Relaxed structures: R3m MoS2(0001) on P-4m2 InGaAs2(112) [zincblende (110)]

11 cells of MoS2(0001) on 2 of InGaAs2(112), with [41-50] along [11-1]; the film is strained by +3.6% and −2.5% in the plane and +0.2% along its normal. The learned potential PET-MAD placed the film on the substrate, for up to three pairs of terminations. DFT then relaxed up to 6 Å on each side of the interface, with the rest of the substrate held and the rest of the film rigid, and the same atoms of each slab alone.

The strained slab of R3m MoS2(0001) alone (44 Mo and 88 S atoms), relaxed in r2SCAN+rVV10:
132
Lattice="0 8.3214 0 -11.6777 0 0 0 0 35.84" pbc="T T F"
S -9.094 0.095 7.127
S -5.909 0.852 7.126
S -2.724 1.608 7.126
S -11.217 2.365 7.127
S -8.032 3.121 7.126
S -4.847 3.878 7.126
S -1.662 4.635 7.126
S -10.156 5.391 7.127
S -6.97 6.147 7.126
S -3.786 6.904 7.126
S -0.601 7.66 7.126
Mo -4.136 0.362 8.677
Mo -0.951 1.119 8.677
Mo -9.444 1.875 8.677
Mo -6.259 2.632 8.677
Mo -3.074 3.388 8.677
Mo -11.568 4.145 8.677
Mo -8.383 4.901 8.677
Mo -5.197 5.658 8.677
Mo -2.013 6.414 8.677
Mo -10.506 7.171 8.677
Mo -7.321 7.927 8.677
S -9.095 0.096 10.226
S -5.911 0.852 10.226
S -2.725 1.609 10.226
S -11.219 2.365 10.226
S -8.034 3.121 10.226
S -4.849 3.878 10.226
S -1.665 4.635 10.227
S -10.157 5.391 10.226
S -6.972 6.148 10.226
S -3.788 6.904 10.226
S -0.603 7.661 10.226
S -10.874 0.543 13.268
S -7.69 1.299 13.268
S -4.505 2.055 13.268
S -1.32 2.812 13.268
S -9.813 3.568 13.268
S -6.628 4.325 13.268
S -3.443 5.082 13.268
S -0.258 5.838 13.268
S -8.751 6.595 13.268
S -5.566 7.351 13.268
S -2.381 8.107 13.268
Mo -9.099 0.054 14.819
Mo -5.915 0.811 14.819
Mo -2.73 1.567 14.819
Mo -11.223 2.324 14.819
Mo -8.038 3.08 14.819
Mo -4.853 3.837 14.819
Mo -1.668 4.593 14.819
Mo -10.161 5.35 14.819
Mo -6.976 6.106 14.819
Mo -3.791 6.863 14.819
Mo -0.607 7.619 14.819
S -10.873 0.544 16.369
S -7.688 1.3 16.369
S -4.503 2.057 16.369
S -1.318 2.813 16.369
S -9.811 3.57 16.369
S -6.626 4.326 16.369
S -3.441 5.082 16.369
S -0.257 5.839 16.369
S -8.749 6.596 16.369
S -5.565 7.352 16.369
S -2.38 8.108 16.369
S -4.151 0.29 19.483
S -0.966 1.047 19.483
S -9.459 1.803 19.483
S -6.274 2.56 19.483
S -3.089 3.316 19.483
S -11.582 4.073 19.483
S -8.397 4.829 19.483
S -5.213 5.586 19.483
S -2.028 6.342 19.483
S -10.521 7.099 19.483
S -7.336 7.855 19.483
Mo -10.869 0.559 21.033
Mo -7.684 1.315 21.033
Mo -4.499 2.072 21.033
Mo -1.314 2.828 21.033
Mo -9.807 3.585 21.033
Mo -6.622 4.341 21.033
Mo -3.438 5.098 21.033
Mo -0.253 5.854 21.033
Mo -8.745 6.611 21.033
Mo -5.561 7.367 21.033
Mo -2.376 8.123 21.033
S -4.149 0.291 22.584
S -0.964 1.048 22.584
S -9.457 1.804 22.584
S -6.272 2.561 22.584
S -3.088 3.317 22.584
S -11.58 4.074 22.584
S -8.396 4.83 22.584
S -5.211 5.587 22.584
S -2.026 6.343 22.584
S -10.519 7.1 22.584
S -7.334 7.856 22.584
S -5.931 0.738 25.615
S -2.746 1.494 25.615
S -11.239 2.251 25.615
S -8.054 3.007 25.615
S -4.869 3.764 25.615
S -1.685 4.52 25.615
S -10.177 5.277 25.615
S -6.993 6.033 25.615
S -3.808 6.79 25.615
S -0.623 7.546 25.615
S -9.116 8.303 25.615
Mo -4.157 0.248 27.164
Mo -0.972 1.005 27.164
Mo -9.465 1.761 27.164
Mo -6.28 2.517 27.164
Mo -3.095 3.274 27.164
Mo -11.588 4.03 27.164
Mo -8.403 4.787 27.164
Mo -5.218 5.543 27.164
Mo -2.033 6.3 27.164
Mo -10.526 7.056 27.164
Mo -7.341 7.813 27.164
S -5.93 0.738 28.714
S -2.745 1.494 28.714
S -11.238 2.251 28.714
S -8.053 3.007 28.714
S -4.868 3.764 28.714
S -1.683 4.52 28.714
S -10.176 5.276 28.714
S -6.991 6.033 28.714
S -3.806 6.789 28.714
S -0.622 7.546 28.714
S -9.114 8.302 28.714
